Relaxed structures: P63/mmc GaS(0001) on C2/m AlNbO4(001)

4 cells of GaS(0001) on 2 of AlNbO4(001), with [11-20] along [010]; the film is strained by +4.9% and −2.3% in the plane and −0.4% along its normal. The learned potential PET-MAD placed the film on the substrate, for up to three pairs of terminations. DFT then relaxed up to 6 Å on each side of the interface, with the rest of the substrate held and the rest of the film rigid, and the same atoms of each slab alone.

The interface (12 Al, 24 Ga, 12 Nb, 48 O and 24 S atoms), relaxed in r2SCAN+rVV10:
120
Lattice="3.7549 0 0 0 12.1071 0 0 0 53.76" pbc="T T F"
O 1.876 2.042 6.998
O 3.754 8.096 6.998
O 0 4.274 7.131
O 1.877 10.327 7.131
O 1.878 5.829 7.255
O 0 11.882 7.255
Al 1.878 3.841 7.379
Al 0.001 9.894 7.379
Nb 1.877 0.303 7.645
Nb 3.754 6.357 7.645
O 1.876 3.739 9.168
O 3.754 9.792 9.168
O 1.876 0.436 9.434
O 3.754 6.489 9.434
Nb 1.875 3.883 10.951
Nb 3.752 9.937 10.951
O 3.753 4.408 11.15
O 1.876 10.462 11.15
Al 1.877 0.291 11.284
Al 0 6.345 11.284
O 1.876 2.115 11.539
O 1.878 6.001 11.508
O 3.754 8.168 11.539
O 0.001 12.054 11.508
O 1.877 4.049 13.234
O 0 10.102 13.234
O 1.877 0.173 13.265
O 0 6.227 13.265
Al 1.877 5.876 13.476
Al 0 11.929 13.476
O 0 1.758 13.644
O 1.877 7.811 13.644
Nb 1.877 2.283 13.85
Nb 0 8.337 13.85
O 1.877 5.721 15.302
O 0 11.775 15.302
O 1.877 2.424 15.638
O 0 8.478 15.638
Nb 1.877 5.863 17.089
Nb 0 11.916 17.089
O 1.877 0.335 17.296
O 0 6.388 17.296
Al 1.877 2.27 17.464
Al 0 8.323 17.464
O 0 1.919 17.674
O 1.877 4.097 17.706
O 1.877 7.973 17.674
O 0 10.15 17.706
O 1.877 2.146 19.425
O 1.877 6.04 19.39
O 0 8.202 19.446
O 0 12.082 19.39
Al 0 1.799 19.646
Al 1.878 7.857 19.68
O 3.754 3.734 19.78
O 1.878 9.788 19.802
Nb 1.877 4.262 19.973
Nb 0.001 10.315 20.006
O 3.753 1.651 21.478
O 1.879 7.726 21.538
O 1.875 4.416 21.749
O 0.003 10.451 21.789
Nb 3.753 1.799 23.262
Nb 1.881 7.845 23.331
Al 1.873 4.297 23.535
O 1.875 2.334 23.62
Al 0.005 10.363 23.6
O 0.003 8.373 23.719
O 3.749 3.868 23.769
O 1.883 9.937 23.831
O 0.002 0.071 23.934
O 1.877 6.085 23.937
S 1.932 1.648 26.812
S 0.055 4.677 26.831
S 1.929 7.709 26.791
S 0.051 10.707 26.802
Ga 0.053 0.671 27.846
Ga 0.053 6.742 27.847
Ga 1.932 3.709 27.876
Ga 1.928 9.758 27.855
Ga 0.053 0.681 30.29
Ga 1.931 3.71 30.303
Ga 0.053 6.742 30.29
Ga 1.93 9.763 30.293
S 1.93 1.648 31.342
S 0.053 4.674 31.342
S 1.93 7.701 31.342
S 0.053 10.728 31.342
S 0.054 0.702 34.497
S 1.932 3.728 34.497
S 0.054 6.755 34.497
S 1.932 9.782 34.497
Ga 1.932 1.668 35.552
Ga 0.054 4.694 35.552
Ga 1.932 7.721 35.552
Ga 0.054 10.748 35.552
Ga 1.931 1.665 37.992
Ga 0.053 4.692 37.992
Ga 1.931 7.719 37.992
Ga 0.053 10.746 37.992
S 0.054 0.699 39.045
S 1.932 3.726 39.045
S 0.054 6.753 39.045
S 1.932 9.78 39.045
S 1.931 1.645 42.202
S 0.053 4.672 42.202
S 1.931 7.699 42.202
S 0.053 10.726 42.202
Ga 0.054 0.681 43.253
Ga 1.932 3.708 43.253
Ga 0.054 6.734 43.253
Ga 1.932 9.761 43.253
Ga 0.052 0.679 45.698
Ga 1.93 3.705 45.698
Ga 0.052 6.732 45.698
Ga 1.93 9.759 45.698
S 1.93 1.645 46.757
S 0.052 4.671 46.757
S 1.93 7.698 46.757
S 0.052 10.725 46.757

The strained slab of P63/mmc GaS(0001) alone (24 Ga and 24 S atoms), relaxed in r2SCAN+rVV10:
48
Lattice="3.7549 0 0 0 12.1071 0 0 0 33.6" pbc="T T F"
S 1.93 1.651 6.816
S 0.054 4.678 6.814
S 1.932 7.705 6.814
S 0.054 10.732 6.814
Ga 0.052 0.685 7.874
Ga 1.931 3.712 7.873
Ga 0.053 6.739 7.873
Ga 1.931 9.766 7.872
Ga 0.055 0.683 10.319
Ga 1.932 3.71 10.318
Ga 0.055 6.736 10.318
Ga 1.932 9.764 10.318
S 1.931 1.649 11.371
S 0.053 4.676 11.371
S 1.931 7.703 11.371
S 0.053 10.729 11.371
S 0.054 0.703 14.526
S 1.932 3.73 14.526
S 0.054 6.757 14.526
S 1.932 9.783 14.526
Ga 1.932 1.669 15.581
Ga 0.055 4.696 15.581
Ga 1.932 7.723 15.581
Ga 0.055 10.749 15.581
Ga 1.931 1.667 18.021
Ga 0.053 4.694 18.021
Ga 1.931 7.721 18.021
Ga 0.053 10.747 18.021
S 0.054 0.701 19.074
S 1.932 3.728 19.074
S 0.054 6.754 19.074
S 1.932 9.781 19.074
S 1.931 1.647 22.231
S 0.054 4.673 22.231
S 1.931 7.7 22.231
S 0.054 10.727 22.231
Ga 0.055 0.682 23.282
Ga 1.932 3.709 23.282
Ga 0.055 6.736 23.282
Ga 1.932 9.763 23.282
Ga 0.053 0.68 25.728
Ga 1.93 3.707 25.728
Ga 0.053 6.734 25.728
Ga 1.93 9.761 25.728
S 1.93 1.646 26.787
S 0.053 4.673 26.787
S 1.93 7.7 26.787
S 0.053 10.726 26.787
